Relaxed structures from a DFT study of the aqueous cleavage of the Si-O bond of Si(OH)F2-OSiH3 (a cluster model of SiO2) by HF with H3PO4; 3 further explicit waters, its parts already together

They can include metastable forms and fragments. Learned potentials proposed many of the starting structures.

The reactants' complex (3 F, 14 H, 9 O, 1 P and 2 Si atoms, singlet), relaxed in B3LYP-D4 in a continuum of water:
29
pbc="F F F"
O -0.404 3.511 -0.999
Si 0.298 3.174 0.398
F 1.74 2.515 0.18
F 0.65 4.581 1.075
O -0.537 2.319 1.452
Si -1.651 1.178 1.899
F -2.283 2.157 -2.264
O -1.832 -0.198 -2.283
P -0.75 -0.844 -1.482
O 0.216 -1.629 -2.424
O -1.392 -1.845 -0.46
O 0.065 0.231 -0.689
O 0.077 -2.718 1.548
O 1.886 -0.808 0.818
O 2.487 -2.293 -1.427
H -1.084 2.944 -1.439
H -0.947 -0.065 2.271
H -2.596 0.939 0.788
H -2.373 1.719 3.072
H 0.363 -3.644 1.484
H -2.094 1.15 -2.27
H 1.129 -1.913 -2.044
H -0.814 -2.205 0.282
H 3.227 -1.975 -1.968
H -0.407 -2.652 2.387
H 0.809 -0.113 -0.083
H 1.353 -1.483 1.3
H 2.509 -1.753 -0.604
H 2.353 -0.279 1.482

The products' complex (3 F, 14 H, 9 O, 1 P and 2 Si atoms, singlet), relaxed in B3LYP-D4 in a continuum of water:
29
pbc="F F F"
O 2.369 -1.949 -0.782
Si 2.862 -2.187 0.704
F 2.353 -1.096 1.741
F 2.438 -3.595 1.306
O -1.085 -0.172 1.85
Si -1.471 -1.789 1.824
F 4.449 -2.154 0.746
O 0.88 1.181 -2.389
P -0.046 0.419 -1.385
O -1.509 0.839 -1.736
O 0.326 1.009 0.023
O 0.091 -1.07 -1.447
O -2.478 2.923 -0.501
O -3.007 1.617 1.919
O 3.282 0.217 -2.431
H 1.837 0.827 -2.443
H -0.222 -2.518 1.528
H -2.001 -2.21 3.144
H -2.487 -2.073 0.781
H -1.832 0.499 1.94
H 1.419 -1.642 -1.039
H -1.865 1.677 -1.296
H -0.161 0.551 0.785
H -1.838 3.649 -0.412
H -3.25 3.316 -0.941
H -2.858 2.152 1.106
H -2.943 2.245 2.655
H 3.17 -0.619 -1.934
H 3.576 -0.049 -3.317

An intermediate (3 F, 14 H, 9 O, 1 P and 2 Si atoms, singlet), relaxed in B3LYP-D4 in a continuum of water:
29
pbc="F F F"
O -0.716 1.444 -1.346
Si 0.669 2.206 -0.791
F 0.722 3.824 -0.564
F 0.079 2.027 0.79
O 2.043 1.318 -0.413
Si 3.474 1.171 -1.271
F 1.218 2.434 -2.389
O -2.308 -0.183 -0.133
P -1.734 -1.402 0.665
O -1.821 -1.095 2.202
O -2.791 -2.537 0.531
O -0.352 -1.771 0.214
O 0.131 0.507 3.014
O 1.649 -0.685 1.262
O -3.436 -3.306 -1.843
H -0.769 1.333 -2.307
H 4.387 0.429 -0.372
H 3.273 0.399 -2.516
H 4.035 2.507 -1.568
H -2.791 -3.933 -2.208
H -1.645 0.446 -0.579
H -1.113 -0.485 2.568
H -3.024 -2.832 -0.418
H 0.063 1.303 2.446
H 0.26 0.808 3.927
H 1.241 -0.293 2.095
H 1.846 0.106 0.667
H 0.848 -1.182 0.804
H -3.437 -2.56 -2.465

An intermediate (3 F, 14 H, 9 O, 1 P and 2 Si atoms, singlet), relaxed in B3LYP-D4 in a continuum of water:
29
pbc="F F F"
O -0.703 1.403 -1.365
Si 0.669 2.19 -0.814
F 0.704 3.813 -0.62
F 0.068 2.039 0.766
O 2.049 1.323 -0.406
Si 3.481 1.158 -1.258
F 1.23 2.391 -2.411
O -2.277 -0.243 -0.154
P -1.689 -1.441 0.666
O -1.808 -1.119 2.199
O -2.717 -2.601 0.527
O -0.292 -1.783 0.243
O 0.087 0.548 3.013
O 1.666 -0.643 1.314
O -3.348 -3.383 -1.846
H -0.746 1.273 -2.325
H 4.393 0.44 -0.339
H 3.283 0.354 -2.484
H 4.041 2.486 -1.588
H -2.584 -3.371 -2.445
H -1.62 0.395 -0.597
H -1.123 -0.484 2.566
H -2.951 -2.894 -0.422
H 0.014 1.331 2.428
H 0.191 0.87 3.922
H 1.234 -0.244 2.13
H 1.859 0.14 0.707
H 0.884 -1.164 0.849
H -3.994 -2.785 -2.256

An intermediate (3 F, 14 H, 9 O, 1 P and 2 Si atoms, singlet), relaxed in B3LYP-D4 in a continuum of water:
29
pbc="F F F"
O -1.25 1.489 0.359
Si -2.071 0.274 1.107
F -3.422 -0.361 0.461
F -1.417 -0.459 2.402
O -1.16 -1.007 0.067
Si -1.779 -2.183 -0.985
F -2.94 1.305 2.074
O 1.302 -0.96 0.331
P 2.184 -0.264 -0.696
O 2.528 1.168 -0.386
O 1.537 -0.406 -2.135
O 3.562 -1.044 -0.841
O -0.568 1.198 -2.268
O 1.122 2.22 1.397
O 1.435 0.143 2.862
H -0.939 1.333 -0.569
H -2.495 -1.511 -2.088
H -2.676 -3.085 -0.236
H -0.594 -2.908 -1.486
H 3.482 -2.006 -0.963
H -0.096 -0.988 0.18
H 1.454 -0.401 2.038
H 0.726 0.17 -2.26
H -1.327 0.876 -2.782
H 1.234 1.491 2.118
H 0.189 2.092 1.057
H 1.733 1.853 0.622
H 0.587 -0.086 3.278
H -0.342 2.059 -2.658
